Relaxed structures from a DFT study of interstitial H near the interface of h-BN on monolayer MoS2

They can include metastable forms and reference structures, such as a clean host or a free molecule. Learned potentials proposed many of the starting structures, and made any amorphous part.

A periodic cell (B126HMo26N126S52, net moment 1 μB), relaxed in r2SCAN+rVV10:
331
Lattice="11.4384 0 0 0 19.8119 0 0 0 16.3476" pbc="T T T"
S 1.453 0.586 1.531
S 9.809 1.35 1.533
S 6.727 2.107 1.529
S 3.643 2.86 1.538
S 8.935 4.381 1.536
S 5.856 5.147 1.522
S 2.805 5.925 1.479
S 11.113 6.701 1.476
S 8.052 7.436 1.509
S 4.987 8.206 1.497
S 1.899 8.972 1.492
S 10.248 9.736 1.493
S 7.175 10.488 1.498
S 4.096 11.252 1.496
S 1.012 12.017 1.497
S 9.372 12.778 1.499
S 6.293 13.538 1.501
S 3.21 14.301 1.502
S 0.132 15.064 1.504
S 8.493 15.826 1.507
S 5.411 16.588 1.509
S 2.33 17.348 1.511
S 10.691 18.11 1.514
S 7.61 18.873 1.517
S 4.531 19.636 1.522
S 0.57 3.619 1.561
Mo 1.027 5.462 2.994
Mo 3.225 7.703 3.046
Mo 0.131 8.468 3.043
Mo 2.335 10.747 3.049
Mo 11.128 0.064 3.079
Mo 8.044 0.829 3.08
Mo 4.969 1.595 3.086
Mo 1.891 2.343 3.114
Mo 10.243 3.109 3.114
Mo 7.171 3.884 3.086
Mo 4.091 4.646 3.076
Mo 9.374 6.172 3.07
Mo 6.294 6.937 3.065
Mo 8.494 9.222 3.055
Mo 5.417 9.983 3.054
Mo 10.692 11.508 3.053
Mo 7.613 12.266 3.055
Mo 4.532 13.028 3.055
Mo 1.452 13.791 3.057
Mo 9.812 14.552 3.059
Mo 6.732 15.313 3.062
Mo 3.651 16.073 3.063
Mo 0.571 16.835 3.066
Mo 8.931 17.598 3.069
Mo 5.85 18.359 3.072
Mo 2.773 19.114 3.075
S 1.455 0.546 4.639
S 9.792 1.316 4.64
S 6.729 2.103 4.64
S 3.665 2.873 4.645
S 8.921 4.409 4.644
S 5.849 5.165 4.629
S 2.763 5.929 4.602
S 11.147 6.686 4.599
S 8.054 7.45 4.618
S 4.973 8.211 4.614
S 1.896 8.97 4.599
S 10.255 9.731 4.608
S 7.174 10.489 4.611
S 4.091 11.249 4.609
S 1.014 12.011 4.608
S 9.373 12.771 4.612
S 6.291 13.531 4.613
S 3.21 14.293 4.614
S 0.133 15.054 4.617
S 8.493 15.816 4.62
S 5.41 16.577 4.621
S 2.331 17.333 4.624
S 10.69 18.096 4.629
S 7.608 18.86 4.63
S 4.532 19.622 4.635
S 0.543 3.514 4.784
H 0.297 2.529 5.731
B 7.445 6.257 7.947
B 4.992 6.729 7.942
N 6.355 7.2 7.916
N 3.903 7.672 7.946
B 9.079 8.144 7.946
B 6.628 8.616 7.913
B 4.176 9.088 7.927
N 7.99 9.088 7.918
B 1.725 9.559 7.94
N 5.538 9.56 7.917
N 3.087 10.031 7.93
B 10.713 10.031 7.935
N 0.636 10.503 7.926
B 8.262 10.504 7.938
N 9.623 10.975 7.936
B 3.361 11.447 7.946
B 0.909 11.918 7.928
N 2.271 12.39 7.941
N 11.257 12.862 7.935
B 0.091 14.277 7.943
N 1.454 14.748 7.945
B 1.726 16.163 7.947
N 0.636 17.107 7.931
B 0.909 18.521 7.946
B 4.993 0.124 7.969
N 8.806 0.125 7.971
B 2.543 0.597 7.982
N 6.355 0.597 7.962
B 0.091 1.067 8.015
N 3.904 1.069 7.976
N 1.453 1.542 8.023
B 9.077 1.54 7.994
B 6.627 2.012 7.964
N 10.441 2.013 8.033
B 4.176 2.485 7.992
N 7.99 2.484 7.982
N 5.537 2.956 7.968
N 3.087 3.428 8.039
B 8.262 3.899 7.997
B 5.81 4.371 7.964
N 9.624 4.371 8.046
B 3.359 4.844 8.02
N 7.173 4.842 7.963
N 4.72 5.314 7.973
N 2.269 5.786 8.041
B 9.896 5.787 8.024
N 11.257 6.257 8.045
N 8.807 6.728 7.969
B 2.542 7.201 7.989
B 0.091 7.672 7.994
N 1.452 8.143 7.978
N 10.441 8.615 7.957
B 5.811 10.976 7.952
N 7.173 11.448 7.967
N 4.722 11.919 7.974
B 9.895 12.391 7.952
B 7.445 12.862 8.004
B 4.995 13.333 8.011
N 8.806 13.334 7.995
B 2.544 13.805 7.963
N 6.356 13.805 8.041
N 3.905 14.276 8.007
B 9.078 14.749 7.998
B 6.627 15.219 8.043
N 10.439 15.22 7.961
B 4.177 15.691 8.01
N 7.989 15.692 8.03
N 5.538 16.163 8.04
N 3.088 16.634 7.973
B 10.712 16.635 7.951
B 8.26 17.106 8.001
B 5.81 17.577 8.009
N 9.622 17.578 7.966
B 3.36 18.049 7.967
N 7.171 18.049 8.001
N 4.721 18.521 7.982
N 2.27 18.994 7.952
B 9.895 18.993 7.965
B 7.443 19.464 7.974
N 11.257 19.466 7.963
B 1.727 2.957 8.065
B 10.711 3.43 8.073
N 0.636 3.899 8.09
B 0.908 5.317 8.066
N 7.445 6.256 11.246
B 11.258 6.256 11.249
N 4.995 6.728 11.243
B 8.807 6.728 11.245
N 2.544 7.2 11.241
B 6.356 7.2 11.241
N 0.092 7.671 11.239
B 3.905 7.671 11.238
B 1.454 8.143 11.237
N 9.079 8.143 11.237
N 6.628 8.614 11.234
B 10.441 8.614 11.235
N 4.178 9.086 11.232
B 7.99 9.086 11.233
N 1.726 9.558 11.231
B 5.539 9.558 11.231
B 3.088 10.03 11.23
N 10.714 10.03 11.23
B 0.637 10.501 11.23
N 8.263 10.501 11.229
N 5.811 10.973 11.229
B 9.624 10.973 11.23
N 3.36 11.445 11.229
B 7.173 11.445 11.23
N 0.909 11.916 11.23
B 4.722 11.916 11.23
B 2.271 12.388 11.231
N 9.897 12.388 11.231
N 7.446 12.86 11.232
B 11.258 12.86 11.232
N 4.994 13.331 11.233
B 8.807 13.331 11.233
N 2.543 13.803 11.235
B 6.356 13.803 11.235
N 0.092 14.275 11.237
B 3.905 14.275 11.237
B 1.454 14.746 11.239
N 9.08 14.747 11.238
N 6.629 15.219 11.24
B 10.441 15.218 11.241
N 4.177 15.69 11.243
B 7.99 15.69 11.243
N 1.726 16.162 11.246
B 5.539 16.162 11.245
B 3.088 16.633 11.249
N 10.714 16.634 11.249
N 8.263 17.105 11.25
N 4.995 0.124 11.262
B 8.807 0.124 11.263
N 2.544 0.595 11.265
B 6.356 0.595 11.263
N 0.092 1.067 11.268
B 3.905 1.067 11.265
B 1.454 1.539 11.268
N 9.08 1.539 11.266
N 6.628 2.01 11.264
B 10.441 2.01 11.268
N 4.178 2.482 11.264
B 7.99 2.482 11.264
N 1.726 2.954 11.265
B 5.539 2.954 11.262
B 3.088 3.426 11.263
N 10.713 3.426 11.265
B 0.637 3.898 11.263
N 8.262 3.897 11.261
N 5.811 4.369 11.256
B 9.624 4.369 11.26
N 3.361 4.841 11.255
B 7.173 4.841 11.255
N 0.909 5.313 11.254
B 4.722 5.313 11.252
B 2.271 5.785 11.251
N 9.896 5.784 11.251
B 0.637 17.105 11.252
N 5.811 17.577 11.252
B 9.624 17.577 11.253
N 3.36 18.049 11.255
B 7.173 18.049 11.254
N 0.909 18.52 11.259
B 4.722 18.52 11.257
B 2.271 18.992 11.261
N 9.897 18.992 11.261
N 7.446 19.464 11.26
B 11.258 19.464 11.264
B 0.91 5.311 14.445
N 11.26 6.254 14.445
N 6.358 13.803 14.425
B 6.63 15.217 14.435
N 5.54 16.16 14.449
B 0.094 1.067 14.539
N 1.456 1.539 14.525
B 9.082 1.538 14.544
N 10.444 2.01 14.517
B 4.178 2.482 14.538
N 7.992 2.481 14.55
B 1.727 2.954 14.489
N 3.089 3.426 14.497
B 10.716 3.425 14.483
N 0.638 3.897 14.455
B 8.265 3.897 14.529
B 5.812 4.369 14.547
N 9.627 4.368 14.486
B 3.361 4.84 14.491
N 7.175 4.84 14.546
N 4.722 5.312 14.527
N 2.272 5.783 14.454
B 9.899 5.783 14.479
B 7.448 6.255 14.544
B 4.995 6.727 14.54
N 8.809 6.726 14.516
B 2.544 7.198 14.486
B 0.093 7.669 14.476
N 3.905 7.67 14.524
N 1.455 8.141 14.485
B 9.081 8.141 14.523
N 10.443 8.613 14.505
B 4.178 9.085 14.533
N 7.992 9.085 14.545
B 1.727 9.556 14.516
N 5.541 9.558 14.542
N 3.089 10.029 14.525
B 10.715 10.028 14.522
N 0.638 10.5 14.528
B 8.264 10.501 14.52
B 5.813 10.973 14.505
N 9.625 10.973 14.519
B 3.363 11.444 14.51
N 7.175 11.445 14.49
B 0.911 11.915 14.53
N 4.724 11.916 14.482
N 2.273 12.387 14.517
B 9.897 12.388 14.507
B 7.447 12.86 14.457
N 11.259 12.859 14.526
B 4.997 13.331 14.452
N 8.808 13.332 14.468
B 2.546 13.802 14.505
B 0.093 14.274 14.528
N 3.907 14.274 14.464
N 1.456 14.745 14.532
B 9.08 14.746 14.477
N 10.441 15.217 14.518
B 4.179 15.688 14.475
N 7.991 15.689 14.453
B 1.728 16.16 14.544
N 3.09 16.631 14.523
B 10.714 16.632 14.545
B 8.263 17.103 14.498
B 5.812 17.575 14.493
N 9.624 17.575 14.54
B 3.362 18.047 14.543
N 7.174 18.047 14.506
N 4.724 18.518 14.53
B 7.446 19.462 14.545
B 4.995 0.122 14.553
N 8.808 0.122 14.557
B 2.544 0.595 14.552
N 6.357 0.594 14.561
N 3.906 1.067 14.553
B 6.63 2.01 14.562
N 5.54 2.953 14.555
N 6.357 7.198 14.562
B 6.63 8.614 14.553
N 0.638 17.104 14.572
B 0.911 18.519 14.575
N 2.273 18.991 14.571
B 9.898 18.991 14.559
N 11.26 19.463 14.572

A periodic cell (B126HMo26N126S52, net moment 1 μB), relaxed in r2SCAN+rVV10:
331
Lattice="11.4384 0 0 0 19.8119 0 0 0 16.3476" pbc="T T T"
S 4.831 0.488 1.518
S 1.772 1.26 1.486
S 3.931 3.543 1.531
S 6.136 5.813 1.538
S 3.047 6.578 1.534
S 11.411 7.34 1.532
S 8.329 8.102 1.524
S 5.249 8.861 1.522
S 2.17 9.625 1.52
S 10.532 10.387 1.516
S 7.452 11.151 1.513
S 4.372 11.913 1.512
S 1.293 12.671 1.508
S 9.654 13.437 1.508
S 6.575 14.203 1.51
S 3.497 14.96 1.506
S 0.415 15.709 1.499
S 8.77 16.49 1.514
S 5.702 17.256 1.516
S 2.623 18.005 1.502
S 10.965 18.735 1.479
S 7.897 19.558 1.545
S 10.084 2.021 1.597
S 7.023 2.769 1.553
S 0.833 4.298 1.555
S 9.218 5.049 1.556
Mo 0.019 0.692 2.986
Mo 0.856 17.486 3.05
Mo 8.314 1.502 3.144
Mo 5.242 2.266 3.086
Mo 2.171 3.033 3.087
Mo 10.53 3.809 3.148
Mo 7.448 4.554 3.106
Mo 4.372 5.315 3.09
Mo 1.291 6.078 3.098
Mo 9.648 6.849 3.09
Mo 6.57 7.6 3.084
Mo 3.49 8.361 3.081
Mo 0.412 9.125 3.078
Mo 8.771 9.887 3.073
Mo 5.691 10.646 3.071
Mo 2.612 11.408 3.069
Mo 10.972 12.169 3.066
Mo 7.894 12.932 3.066
Mo 4.814 13.693 3.064
Mo 1.735 14.45 3.06
Mo 10.095 15.214 3.062
Mo 7.015 15.976 3.068
Mo 3.937 16.737 3.061
Mo 9.209 18.262 3.076
Mo 6.136 19.027 3.084
Mo 3.066 19.785 3.058
S 4.805 0.477 4.634
S 1.734 1.235 4.609
S 3.926 3.537 4.643
S 3.055 6.591 4.645
S 11.41 7.359 4.645
S 8.327 8.122 4.638
S 5.249 8.874 4.635
S 2.17 9.637 4.632
S 10.53 10.399 4.628
S 7.453 11.159 4.626
S 4.371 11.92 4.624
S 1.292 12.68 4.621
S 9.655 13.441 4.62
S 6.574 14.2 4.622
S 3.492 14.962 4.617
S 0.417 15.719 4.615
S 8.776 16.478 4.623
S 5.69 17.239 4.625
S 2.613 18.003 4.608
S 10.981 18.763 4.603
S 6.958 2.784 4.663
S 0.874 4.308 4.666
S 9.195 5.113 4.665
S 6.125 5.83 4.651
S 7.885 19.508 4.655
S 9.844 2.245 4.948
H 10.808 1.315 5.171
B 0.822 11.713 7.949
N 11.17 12.657 7.928
B 0.004 14.072 7.918
N 1.367 14.544 7.92
B 8.991 14.544 7.946
N 10.353 15.016 7.918
B 1.639 15.96 7.934
N 3 16.431 7.941
B 10.626 16.432 7.943
B 5.723 17.374 7.948
B 2.455 0.393 8.025
N 6.268 0.393 7.977
N 3.816 0.865 7.995
B 6.54 1.808 7.992
B 4.088 2.279 7.989
N 7.902 2.279 8.034
N 5.45 2.751 7.969
N 2.998 3.223 8.007
B 8.175 3.694 8.019
B 5.723 4.166 7.962
N 9.536 4.166 8.047
B 3.271 4.638 7.98
N 7.086 4.637 7.971
B 0.821 5.109 8.011
N 4.633 5.11 7.954
N 2.182 5.581 7.982
B 9.808 5.581 8.006
B 7.357 6.054 7.976
N 11.17 6.052 7.992
B 4.907 6.526 7.971
N 8.719 6.525 7.982
B 2.456 6.997 7.973
N 6.268 6.998 7.981
B 0.004 7.468 7.968
N 3.818 7.469 7.983
N 1.366 7.94 7.964
B 8.991 7.941 7.983
B 6.54 8.413 8.014
N 10.353 8.412 7.965
B 4.09 8.884 8.013
N 7.902 8.885 8.011
B 1.639 9.355 7.972
N 5.452 9.356 8.043
N 3.001 9.827 8.007
B 10.625 9.827 7.962
N 0.549 10.298 7.954
B 8.174 10.3 8.015
N 9.535 10.771 7.98
B 3.273 11.242 8.012
N 7.085 11.242 8.047
N 4.634 11.713 8.047
N 2.184 12.184 7.971
B 9.808 12.186 7.959
B 7.357 12.657 8.016
B 4.906 13.128 8.018
N 8.718 13.129 7.973
B 2.456 13.6 7.956
N 6.267 13.6 8.015
N 3.817 14.071 7.98
B 6.54 15.015 7.973
B 4.089 15.486 7.956
N 7.902 15.487 7.952
N 5.451 15.958 7.955
N 0.549 16.904 7.951
B 8.175 16.902 7.955
N 9.537 17.376 7.969
B 3.272 17.847 7.96
N 7.086 17.846 7.955
B 0.822 18.318 8.002
N 4.634 18.318 7.951
N 2.183 18.79 8
B 9.809 18.789 8.021
B 7.358 19.261 7.986
B 4.906 19.733 7.97
N 8.72 19.733 8.034
B 0.005 0.863 8.093
N 1.366 1.336 8.075
B 8.991 1.335 8.068
N 10.354 1.806 8.108
B 1.638 2.751 8.053
B 10.625 3.223 8.082
N 0.548 3.694 8.062
B 5.724 10.771 8.053
N 11.171 19.262 8.052
N 5.726 10.765 11.249
B 9.539 10.765 11.249
N 3.275 11.237 11.246
B 7.088 11.237 11.248
N 0.824 11.709 11.244
B 4.637 11.709 11.245
B 2.186 12.18 11.243
N 9.811 12.18 11.243
N 7.36 12.652 11.243
B 11.173 12.652 11.242
N 4.909 13.124 11.242
B 8.722 13.124 11.242
N 2.458 13.595 11.24
B 6.271 13.596 11.242
N 0.007 14.067 11.239
B 3.82 14.067 11.24
B 1.369 14.539 11.24
N 8.994 14.539 11.241
N 6.543 15.011 11.242
B 10.356 15.011 11.241
N 4.092 15.482 11.241
B 7.905 15.482 11.243
N 1.641 15.954 11.241
B 5.454 15.954 11.244
B 3.003 16.426 11.243
N 10.628 16.426 11.244
B 0.552 16.897 11.246
N 8.177 16.898 11.248
N 5.726 17.369 11.249
N 3.275 17.841 11.248
N 2.458 0.387 11.262
B 6.271 0.387 11.268
N 0.007 0.859 11.27
B 3.82 0.859 11.265
B 1.369 1.331 11.27
N 8.994 1.331 11.278
N 6.543 1.803 11.277
B 10.356 1.803 11.279
N 4.092 2.274 11.272
B 7.905 2.274 11.281
N 1.641 2.746 11.275
B 5.454 2.746 11.276
B 3.003 3.218 11.274
N 10.628 3.218 11.283
B 0.552 3.69 11.279
N 8.177 3.69 11.284
N 5.726 4.161 11.278
B 9.539 4.161 11.284
N 3.275 4.633 11.274
B 7.088 4.633 11.28
N 0.824 5.105 11.277
B 4.637 5.105 11.274
B 2.186 5.577 11.273
N 9.811 5.577 11.28
N 7.36 6.048 11.275
B 11.173 6.048 11.276
N 4.909 6.52 11.269
B 8.722 6.52 11.274
N 2.458 6.992 11.267
B 6.271 6.992 11.269
N 0.007 7.463 11.268
B 3.82 7.463 11.264
B 1.369 7.935 11.263
N 8.994 7.935 11.266
N 6.543 8.406 11.261
B 10.356 8.407 11.262
N 4.092 8.878 11.257
B 7.905 8.878 11.259
N 1.641 9.35 11.255
B 5.454 9.35 11.255
B 3.003 9.822 11.252
N 10.628 9.822 11.254
B 0.551 10.293 11.251
N 8.177 10.293 11.251
B 9.539 17.369 11.251
B 7.088 17.841 11.254
N 0.824 18.312 11.252
B 4.637 18.312 11.253
B 2.186 18.784 11.255
N 9.811 18.784 11.26
N 7.36 19.256 11.264
B 11.173 19.256 11.262
N 4.909 19.728 11.261
B 8.722 19.728 11.268
B 5.728 10.76 14.444
N 7.089 11.232 14.445
N 4.638 11.703 14.441
B 2.459 0.383 14.49
B 0.009 0.854 14.46
N 3.82 0.854 14.527
N 1.37 1.326 14.458
B 8.997 1.325 14.509
N 10.358 1.797 14.477
N 7.907 2.268 14.548
B 1.642 2.74 14.495
N 3.003 3.212 14.536
B 10.63 3.212 14.504
N 0.553 3.684 14.503
N 9.541 4.155 14.54
B 0.825 5.098 14.543
N 3.822 7.459 14.546
B 8.995 7.931 14.549
B 6.545 8.403 14.509
B 4.095 8.874 14.501
N 7.906 8.874 14.508
B 1.644 9.345 14.537
N 5.456 9.345 14.468
N 3.005 9.816 14.496
B 10.629 9.817 14.544
N 0.553 10.288 14.545
B 8.178 10.289 14.487
N 9.539 10.761 14.516
B 3.278 11.231 14.479
B 0.826 11.703 14.538
N 2.188 12.174 14.511
B 9.812 12.175 14.526
B 7.361 12.646 14.469
B 4.91 13.117 14.464
N 8.722 13.118 14.508
B 2.46 13.589 14.521
N 6.272 13.59 14.467
N 3.822 14.061 14.498
B 8.995 14.533 14.534
B 6.544 15.004 14.511
B 4.093 15.476 14.524
N 7.906 15.477 14.533
B 1.643 15.949 14.542
N 5.455 15.948 14.531
N 3.004 16.421 14.537
B 10.63 16.421 14.539
N 0.553 16.893 14.528
B 8.179 16.892 14.539
B 5.728 17.363 14.549
N 9.541 17.364 14.525
B 3.276 17.836 14.529
N 7.09 17.835 14.549
B 0.825 18.309 14.492
N 4.638 18.308 14.547
N 2.187 18.78 14.495
B 9.814 18.779 14.497
B 7.363 19.251 14.542
N 11.175 19.251 14.463
B 4.91 19.723 14.548
N 8.725 19.722 14.509
N 6.273 0.382 14.558
B 6.545 1.797 14.566
B 4.093 2.269 14.551
N 5.455 2.74 14.586
B 8.18 3.683 14.563
B 5.728 4.156 14.595
B 3.276 4.627 14.566
N 7.09 4.627 14.595
N 4.638 5.1 14.593
N 2.187 5.571 14.562
B 9.813 5.57 14.56
B 7.362 6.043 14.578
N 11.174 6.042 14.561
B 4.911 6.515 14.568
N 8.723 6.515 14.571
B 2.46 6.986 14.559
N 6.273 6.988 14.559
B 0.008 7.458 14.566
N 1.371 7.93 14.56
N 10.357 8.402 14.559
N 11.174 12.646 14.553
B 0.008 14.062 14.558
N 1.371 14.533 14.554
N 10.357 15.005 14.558

A periodic cell (B126HMo26N126S52, net moment 1 μB), relaxed in r2SCAN+rVV10:
331
Lattice="11.4384 0 0 0 19.8119 0 0 0 16.3476" pbc="T T T"
S 7.798 0.161 1.535
S 4.712 0.929 1.524
S 1.622 1.688 1.541
S 9.995 2.446 1.537
S 6.91 3.209 1.525
S 3.829 3.97 1.528
S 0.754 4.733 1.526
S 9.11 5.494 1.521
S 6.029 6.254 1.521
S 2.951 7.017 1.52
S 11.313 7.778 1.518
S 8.233 8.542 1.516
S 5.152 9.304 1.515
S 2.074 10.063 1.512
S 10.435 10.828 1.512
S 7.358 11.594 1.514
S 4.277 12.351 1.51
S 1.197 13.102 1.504
S 9.555 13.88 1.516
S 6.483 14.643 1.517
S 3.403 15.394 1.504
S 0.313 16.132 1.482
S 8.678 16.939 1.536
S 5.61 17.688 1.514
S 2.547 18.454 1.486
S 10.867 19.22 1.565
Mo 0.794 17.902 2.999
Mo 2.95 0.415 3.08
Mo 11.303 1.192 3.118
Mo 8.225 1.947 3.086
Mo 5.152 2.704 3.082
Mo 2.071 3.466 3.088
Mo 10.429 4.236 3.082
Mo 7.35 4.988 3.079
Mo 4.271 5.75 3.078
Mo 1.193 6.513 3.077
Mo 9.552 7.275 3.074
Mo 6.472 8.036 3.073
Mo 3.393 8.798 3.072
Mo 0.315 9.559 3.07
Mo 8.676 10.322 3.07
Mo 5.596 11.084 3.069
Mo 2.516 11.842 3.065
Mo 10.878 12.605 3.066
Mo 7.798 13.369 3.071
Mo 4.719 14.128 3.064
Mo 1.638 14.88 3.054
Mo 9.998 15.656 3.075
Mo 6.918 16.418 3.079
Mo 3.846 17.176 3.059
Mo 9.101 18.713 3.116
Mo 6.027 19.466 3.078
S 7.762 0.173 4.643
S 4.708 0.923 4.635
S 1.647 1.691 4.649
S 9.978 2.48 4.645
S 6.906 3.216 4.641
S 3.834 3.977 4.638
S 0.752 4.743 4.639
S 9.108 5.505 4.634
S 6.03 6.26 4.633
S 2.951 7.024 4.632
S 11.312 7.785 4.629
S 8.234 8.546 4.628
S 5.152 9.309 4.627
S 2.073 10.07 4.625
S 10.437 10.831 4.625
S 7.357 11.593 4.626
S 4.274 12.355 4.622
S 1.199 13.113 4.62
S 9.561 13.875 4.625
S 6.474 14.635 4.627
S 3.395 15.396 4.612
S 0.329 16.166 4.606
S 8.672 16.909 4.643
S 5.589 17.682 4.631
S 2.507 18.434 4.609
S 10.785 19.295 4.788
H 10.052 0.186 5.734
N 0.578 10.159 7.937
B 0.851 11.575 7.924
N 2.213 12.046 7.924
N 11.199 12.518 7.923
B 2.485 13.462 7.932
B 0.034 13.934 7.938
N 3.847 13.933 7.941
N 1.396 14.406 7.941
N 5.48 15.821 7.95
N 6.297 0.253 7.969
N 3.845 0.725 8.01
B 9.02 1.198 8.023
B 6.569 1.669 7.961
N 10.383 1.667 8.042
B 4.118 2.14 7.981
N 7.932 2.14 7.972
B 1.668 2.612 8.015
N 5.48 2.612 7.95
N 3.029 3.083 7.984
B 10.655 3.085 8.002
N 0.578 3.555 7.993
B 8.204 3.557 7.968
B 5.753 4.028 7.959
N 9.566 4.027 7.973
B 3.302 4.499 7.966
N 7.115 4.5 7.964
B 0.851 4.971 7.963
N 4.664 4.971 7.968
N 2.213 5.442 7.957
B 9.838 5.444 7.974
B 7.387 5.916 7.998
N 11.2 5.915 7.959
B 4.937 6.387 7.998
N 8.749 6.387 7.999
B 2.486 6.858 7.964
N 6.298 6.859 8.027
B 0.034 7.33 7.96
N 3.848 7.33 7.996
N 1.396 7.801 7.952
B 9.021 7.803 8.013
B 6.571 8.274 8.048
N 10.382 8.274 7.983
B 4.12 8.745 8.009
N 7.932 8.745 8.05
B 1.669 9.216 7.951
N 5.481 9.216 8.049
N 3.031 9.687 7.974
B 10.654 9.688 7.968
B 8.204 10.16 8.028
B 5.753 10.631 8.028
N 9.565 10.632 7.988
B 3.303 11.102 7.962
N 7.114 11.103 8.031
N 4.664 11.574 7.99
B 9.838 12.046 7.957
B 7.387 12.517 7.987
B 4.936 12.989 7.964
N 8.748 12.99 7.964
N 6.298 13.461 7.967
B 9.021 14.405 7.956
B 6.57 14.876 7.951
N 10.384 14.878 7.96
B 4.118 15.349 7.955
N 7.932 15.349 7.955
B 1.668 15.821 7.987
N 3.029 16.293 7.988
B 10.657 16.291 8.008
N 0.579 16.764 8.034
B 8.204 16.763 7.981
B 5.752 17.235 7.966
N 9.567 17.235 8.027
B 3.301 17.707 8.015
N 7.115 17.707 7.973
N 4.663 18.179 7.992
B 7.386 19.121 7.988
B 4.934 19.594 7.989
N 8.75 19.593 8.028
B 2.485 0.253 8.053
B 0.036 0.725 8.083
N 1.395 1.197 8.069
B 0.853 18.177 8.07
B 9.839 18.647 8.065
N 2.212 18.651 8.064
N 11.2 19.122 8.093
B 1.398 7.8 11.25
N 6.573 8.272 11.249
B 10.386 8.272 11.249
N 4.122 8.743 11.247
B 7.935 8.743 11.248
N 1.671 9.215 11.245
B 5.484 9.215 11.246
B 3.032 9.687 11.245
N 10.658 9.687 11.245
B 0.581 10.159 11.244
N 8.207 10.159 11.245
N 5.756 10.63 11.244
B 9.569 10.63 11.244
N 3.305 11.102 11.242
B 7.118 11.102 11.244
N 0.854 11.574 11.242
B 4.667 11.574 11.243
B 2.215 12.045 11.242
N 9.841 12.046 11.244
N 7.39 12.517 11.244
B 11.203 12.517 11.244
N 4.939 12.989 11.243
B 8.752 12.989 11.246
N 2.488 13.46 11.243
B 6.301 13.461 11.245
N 0.037 13.932 11.246
B 3.85 13.932 11.244
B 1.399 14.404 11.246
N 9.024 14.404 11.249
N 6.573 14.876 11.249
N 4.122 15.347 11.248
N 2.488 0.253 11.266
B 6.3 0.253 11.269
N 0.037 0.725 11.272
B 3.85 0.724 11.266
B 1.399 1.196 11.27
N 9.024 1.196 11.274
N 6.573 1.668 11.27
B 10.386 1.668 11.274
N 4.122 2.14 11.266
B 7.935 2.14 11.272
N 1.671 2.611 11.268
B 5.484 2.611 11.267
B 3.033 3.083 11.265
N 10.658 3.083 11.271
B 0.582 3.555 11.268
N 8.207 3.555 11.268
N 5.756 4.026 11.263
B 9.569 4.027 11.267
N 3.305 4.498 11.261
B 7.118 4.498 11.263
N 0.854 4.97 11.261
B 4.667 4.97 11.26
B 2.216 5.442 11.259
N 9.841 5.441 11.261
N 7.39 5.913 11.258
B 11.203 5.913 11.258
N 4.939 6.385 11.254
B 8.752 6.385 11.256
N 2.488 6.856 11.253
B 6.301 6.857 11.253
N 0.037 7.328 11.252
B 3.849 7.328 11.251
N 9.024 7.8 11.251
B 10.386 14.876 11.251
B 7.935 15.347 11.253
N 1.671 15.819 11.251
B 5.484 15.819 11.252
B 3.033 16.291 11.252
N 10.658 16.291 11.257
B 0.582 16.762 11.258
N 8.207 16.762 11.261
N 5.756 17.234 11.258
B 9.569 17.234 11.264
N 3.305 17.706 11.257
B 7.117 17.706 11.263
N 0.854 18.178 11.263
B 4.667 18.177 11.26
B 2.216 18.649 11.263
N 9.841 18.649 11.27
N 7.39 19.121 11.269
B 11.203 19.121 11.27
N 4.939 19.593 11.264
B 8.752 19.593 11.273
B 6.575 8.27 14.449
N 7.936 8.742 14.445
N 5.485 9.213 14.443
N 2.216 18.648 14.45
B 2.488 0.25 14.477
B 0.038 0.721 14.484
N 3.849 0.722 14.516
N 1.399 1.193 14.478
B 9.026 1.193 14.547
N 10.387 1.665 14.52
B 4.122 2.137 14.549
B 1.671 2.608 14.522
N 3.033 3.08 14.544
B 10.659 3.08 14.543
N 0.582 3.552 14.541
B 9.842 5.44 14.547
B 7.391 5.912 14.517
B 4.941 6.384 14.511
N 8.753 6.384 14.513
B 2.49 6.855 14.54
N 6.303 6.855 14.479
B 0.037 7.327 14.543
N 3.852 7.326 14.505
N 1.4 7.798 14.546
B 9.024 7.799 14.488
N 10.386 8.27 14.514
B 4.124 8.741 14.484
B 1.673 9.213 14.539
N 3.035 9.684 14.513
B 10.658 9.685 14.521
N 0.582 10.156 14.549
B 8.207 10.156 14.461
B 5.757 10.627 14.459
N 9.569 10.628 14.499
B 3.307 11.099 14.521
N 7.118 11.099 14.457
N 4.668 11.57 14.493
B 9.842 12.043 14.529
B 7.391 12.514 14.502
B 4.94 12.986 14.521
N 8.752 12.986 14.526
B 2.489 13.459 14.549
N 6.302 13.457 14.523
B 0.038 13.931 14.549
N 3.851 13.93 14.541
N 1.4 14.403 14.543
B 9.026 14.402 14.542
B 6.574 14.873 14.546
N 10.388 14.874 14.536
B 4.123 15.346 14.534
B 1.672 15.818 14.505
N 5.485 15.817 14.548
N 3.034 16.29 14.503
B 10.661 16.289 14.507
N 0.583 16.761 14.474
B 8.209 16.761 14.544
B 5.757 17.233 14.545
N 9.571 17.232 14.513
B 3.305 17.705 14.488
B 0.856 18.176 14.457
N 4.667 18.176 14.519
B 9.844 18.647 14.503
N 11.205 19.119 14.464
B 4.939 19.591 14.536
N 8.754 19.59 14.535
N 6.301 0.25 14.569
B 6.574 1.665 14.582
N 7.937 2.137 14.583
N 5.484 2.609 14.582
B 8.209 3.553 14.573
B 5.757 4.025 14.568
N 9.57 4.024 14.563
B 3.306 4.496 14.554
N 7.119 4.497 14.563
B 0.855 4.967 14.557
N 4.668 4.968 14.55
N 2.217 5.439 14.558
N 11.204 5.912 14.556
B 0.855 11.571 14.558
N 2.217 12.043 14.556
N 11.204 12.515 14.56
N 7.936 15.345 14.551
N 7.119 17.704 14.554
B 7.392 19.119 14.556
